Relaxed structures: P-3m1 PtSe2(0001) on R-3m LaCuO2(01-12)

10 cells of PtSe2(0001) on 5 of LaCuO2(01-12), with [14-50] along [4-3-11]; the film is strained by −0.4% and −3.4% in the plane and +3.0% along its normal. The learned potential PET-MAD placed the film on the substrate, for up to three pairs of terminations. DFT then relaxed up to 6 Å on each side of the interface, with the rest of the substrate held and the rest of the film rigid, and the same atoms of each slab alone.

The interface (30 Cu, 30 La, 60 O, 30 Pt and 60 Se atoms), relaxed in r2SCAN+rVV10:
210
Lattice="-7.6638 6.0539 0 -3.8319 -12.1079 0 0 0 46.08" pbc="T T F"
O -7.66 -7.459 6.825
O -3.828 -7.459 6.825
O -7.66 -1.405 6.825
O -3.828 -1.405 6.825
O -7.66 4.649 6.825
La -9.576 -6.258 7.309
La -5.744 -6.258 7.309
La -9.576 -0.204 7.309
La -5.744 -0.205 7.309
La -1.912 -0.205 7.309
Cu -3.825 -9.144 7.401
Cu -7.657 -3.09 7.401
Cu -3.825 -3.09 7.401
Cu -7.657 2.964 7.401
Cu -3.825 2.964 7.401
O -3.827 -10.866 7.905
O -7.659 -4.812 7.905
O -3.827 -4.812 7.905
O -7.659 1.242 7.905
O -3.827 1.242 7.905
O -9.575 -6.251 9.659
O -5.743 -6.251 9.659
O -9.575 -0.197 9.659
O -5.743 -0.197 9.659
O -1.911 -0.198 9.659
La -3.831 -10.926 10.303
Cu -5.744 -7.923 10.329
La -7.663 -4.872 10.303
La -3.831 -4.872 10.303
Cu -9.576 -1.869 10.329
Cu -5.744 -1.869 10.329
Cu -1.912 -1.869 10.329
La -7.663 1.182 10.303
La -3.831 1.182 10.303
Cu -5.744 4.185 10.329
O -5.747 -9.6 10.974
O -9.579 -3.546 10.974
O -5.747 -3.546 10.974
O -1.915 -3.546 10.974
O -5.747 2.508 10.974
O -3.832 -11.044 12.737
O -7.664 -4.99 12.737
O -3.832 -4.99 12.737
O -7.664 1.064 12.737
O -3.832 1.064 12.737
La -5.748 -9.692 13.395
Cu -7.664 -6.665 13.395
Cu -3.832 -6.665 13.395
La -9.58 -3.638 13.395
La -5.748 -3.638 13.395
La -1.916 -3.638 13.395
Cu -7.664 -0.611 13.395
Cu -3.832 -0.611 13.395
La -5.748 2.416 13.395
Cu -7.664 5.443 13.395
O -7.664 -8.34 14.052
O -3.832 -8.34 14.052
O -7.664 -2.286 14.052
O -3.832 -2.286 14.052
O -7.664 3.768 14.052
O -5.748 -9.832 15.826
O -9.58 -3.778 15.826
O -5.748 -3.777 15.826
O -1.916 -3.777 15.826
O -5.748 2.276 15.826
La -7.664 -8.479 16.484
La -3.832 -8.479 16.484
Cu -9.58 -5.452 16.484
Cu -5.748 -5.452 16.484
Cu -1.916 -5.452 16.484
La -7.664 -2.425 16.484
La -3.832 -2.425 16.484
Cu -5.748 0.602 16.484
Cu -1.916 0.602 16.484
La -7.664 3.628 16.484
O -9.58 -7.127 17.141
O -5.748 -7.127 17.141
O -9.58 -1.073 17.141
O -5.748 -1.073 17.141
O -1.916 -1.073 17.141
O -7.648 -8.611 18.913
O -3.827 -8.604 18.916
O -7.654 -2.559 18.924
O -3.853 -2.556 18.915
O -7.661 3.482 18.909
Cu -3.831 -10.277 19.551
La -9.572 -7.273 19.569
La -5.738 -7.255 19.583
Cu -7.655 -4.223 19.602
Cu -3.839 -4.218 19.584
La -9.57 -1.21 19.585
La -5.755 -1.164 19.564
La -1.92 -1.235 19.572
Cu -7.671 1.833 19.603
Cu -3.812 1.836 19.577
O -3.837 -11.957 20.181
O -7.663 -5.906 20.247
O -3.813 -5.891 20.241
O -3.813 0.167 20.232
O -7.677 0.174 20.281
O -9.593 -7.427 21.971
O -5.721 -7.412 22.003
O -9.573 -1.324 22.001
O -5.749 -1.29 21.967
O -1.907 -1.347 21.981
Cu -5.76 -3.016 22.398
La -3.829 -12.012 22.549
Cu -9.56 -3.044 22.478
Cu -5.732 -9.109 22.559
La -7.657 -6.033 22.617
La -3.821 -5.961 22.609
Cu -1.912 -3.032 22.576
La -3.821 0.071 22.602
Cu -5.747 2.995 22.559
La -7.663 0.078 22.661
O -5.755 -4.721 22.825
O -9.552 -4.752 22.948
O -1.912 -4.715 23.126
O -5.741 1.311 23.11
O -1.91 1.301 23.064
Se -3.226 -2.666 25.64
Se -7.437 2.195 25.649
Se -8.575 -7.495 25.721
Se -2.489 -6.377 25.712
Se -5.951 -5.145 25.745
Se -6.673 -1.487 25.662
Se -3.961 0.976 25.732
Se -5.139 -8.714 25.759
Se -9.378 -3.864 25.766
Se -0.537 -0.244 25.757
Pt -3.847 -4.707 27.02
Pt -1.168 -2.29 27.031
Pt -4.605 -1.066 27.026
Pt -8.054 0.146 27.001
Pt -5.386 2.563 27.03
Pt -3.083 -8.33 27.138
Pt -6.534 -7.123 27.133
Pt -9.972 -5.904 27.099
Pt -7.298 -3.485 27.074
Pt -1.926 1.356 27.093
Se -1.778 -4.309 28.333
Se -6.015 0.553 28.341
Se -7.164 -9.176 28.426
Se -4.464 -6.685 28.431
Se -7.918 -5.485 28.431
Se -5.194 -3.091 28.362
Se -8.644 -1.853 28.402
Se -2.567 -0.685 28.385
Se -6.773 4.142 28.384
Se -3.692 -10.368 28.453
Se -5.035 -8.758 31.235
Se -8.484 -7.547 31.235
Se -2.353 -6.336 31.235
Se -5.802 -5.126 31.235
Se -9.25 -3.915 31.235
Se -3.119 -2.704 31.235
Se -6.568 -1.493 31.235
Se -0.437 -0.283 31.235
Se -3.886 0.928 31.235
Se -7.334 2.139 31.235
Pt -2.972 -8.36 32.582
Pt -6.421 -7.149 32.582
Pt -9.869 -5.939 32.582
Pt -3.738 -4.728 32.582
Pt -7.187 -3.517 32.582
Pt -1.056 -2.306 32.582
Pt -4.505 -1.095 32.582
Pt -7.953 0.115 32.582
Pt -1.822 1.326 32.582
Pt -5.271 2.537 32.582
Se -3.592 -10.383 33.928
Se -7.04 -9.173 33.928
Se -4.358 -6.751 33.928
Se -7.807 -5.54 33.928
Se -1.676 -4.33 33.928
Se -5.124 -3.119 33.928
Se -8.573 -1.908 33.928
Se -2.442 -0.697 33.928
Se -5.891 0.514 33.928
Se -6.657 4.146 33.928
Se -4.92 -8.777 36.682
Se -8.369 -7.566 36.682
Se -2.238 -6.356 36.682
Se -5.687 -5.145 36.682
Se -9.136 -3.934 36.682
Se -3.005 -2.723 36.682
Se -6.453 -1.513 36.682
Se -0.322 -0.302 36.682
Se -3.771 0.909 36.682
Se -7.22 2.12 36.682
Pt -2.853 -8.381 38.01
Pt -6.302 -7.17 38.01
Pt -9.75 -5.959 38.01
Pt -3.619 -4.748 38.01
Pt -7.068 -3.538 38.01
Pt -0.937 -2.327 38.01
Pt -4.386 -1.116 38.01
Pt -7.834 0.095 38.01
Pt -1.703 1.306 38.01
Pt -5.152 2.516 38.01
Se -3.47 -10.405 39.36
Se -6.919 -9.194 39.36
Se -4.236 -6.773 39.36
Se -7.685 -5.562 39.36
Se -1.554 -4.351 39.36
Se -5.003 -3.14 39.36
Se -8.451 -1.93 39.36
Se -2.321 -0.719 39.36
Se -5.769 0.492 39.36
Se -6.536 4.124 39.36

The strained slab of P-3m1 PtSe2(0001) alone (30 Pt and 60 Se atoms), relaxed in r2SCAN+rVV10:
90
Lattice="-7.6638 6.0539 0 -3.8319 -12.1079 0 0 0 26.88" pbc="T T F"
Se -5.129 -8.741 6.659
Se -8.578 -7.53 6.659
Se -2.447 -6.319 6.659
Se -5.895 -5.11 6.659
Se -9.343 -3.897 6.659
Se -3.213 -2.688 6.659
Se -6.66 -1.476 6.659
Se -0.531 -0.266 6.658
Se -3.979 0.945 6.66
Se -7.428 2.156 6.659
Pt -3.064 -8.344 8.011
Pt -6.512 -7.133 8.01
Pt -9.961 -5.921 8.011
Pt -3.83 -4.712 8.011
Pt -7.278 -3.5 8.011
Pt -1.148 -2.289 8.011
Pt -4.596 -1.08 8.011
Pt -8.045 0.133 8.011
Pt -1.913 1.343 8.011
Pt -5.362 2.554 8.011
Se -3.679 -10.367 9.341
Se -7.127 -9.157 9.34
Se -4.445 -6.736 9.34
Se -7.893 -5.525 9.339
Se -1.763 -4.314 9.34
Se -5.21 -3.103 9.34
Se -8.661 -1.893 9.34
Se -2.529 -0.681 9.339
Se -5.978 0.53 9.339
Se -6.744 4.162 9.34
Se -5.014 -8.759 12.097
Se -8.462 -7.548 12.097
Se -2.331 -6.337 12.097
Se -5.78 -5.127 12.097
Se -9.229 -3.916 12.097
Se -3.098 -2.705 12.097
Se -6.546 -1.494 12.097
Se -0.415 -0.283 12.097
Se -3.864 0.927 12.097
Se -7.313 2.138 12.097
Pt -2.95 -8.361 13.444
Pt -6.399 -7.15 13.444
Pt -9.848 -5.94 13.444
Pt -3.716 -4.729 13.444
Pt -7.165 -3.518 13.444
Pt -1.034 -2.307 13.444
Pt -4.483 -1.096 13.444
Pt -7.932 0.114 13.444
Pt -1.801 1.325 13.444
Pt -5.249 2.536 13.444
Se -3.57 -10.384 14.79
Se -7.019 -9.174 14.79
Se -4.336 -6.752 14.79
Se -7.785 -5.541 14.79
Se -1.654 -4.33 14.79
Se -5.103 -3.12 14.79
Se -8.551 -1.909 14.79
Se -2.42 -0.698 14.79
Se -5.869 0.513 14.79
Se -6.635 4.145 14.79
Se -4.899 -8.778 17.544
Se -8.347 -7.567 17.544
Se -2.216 -6.357 17.544
Se -5.665 -5.146 17.544
Se -9.114 -3.935 17.544
Se -2.983 -2.724 17.544
Se -6.432 -1.513 17.544
Se -0.3 -0.303 17.544
Se -3.749 0.908 17.544
Se -7.198 2.119 17.544
Pt -2.831 -8.382 18.872
Pt -6.28 -7.171 18.872
Pt -9.729 -5.96 18.872
Pt -3.598 -4.749 18.872
Pt -7.046 -3.539 18.872
Pt -0.915 -2.328 18.872
Pt -4.364 -1.117 18.872
Pt -7.813 0.094 18.872
Pt -1.682 1.305 18.872
Pt -5.13 2.515 18.872
Se -3.448 -10.406 20.221
Se -6.897 -9.195 20.221
Se -4.215 -6.774 20.221
Se -7.663 -5.563 20.221
Se -1.532 -4.352 20.221
Se -4.981 -3.141 20.221
Se -8.43 -1.931 20.221
Se -2.299 -0.72 20.221
Se -5.747 0.491 20.221
Se -6.514 4.123 20.221
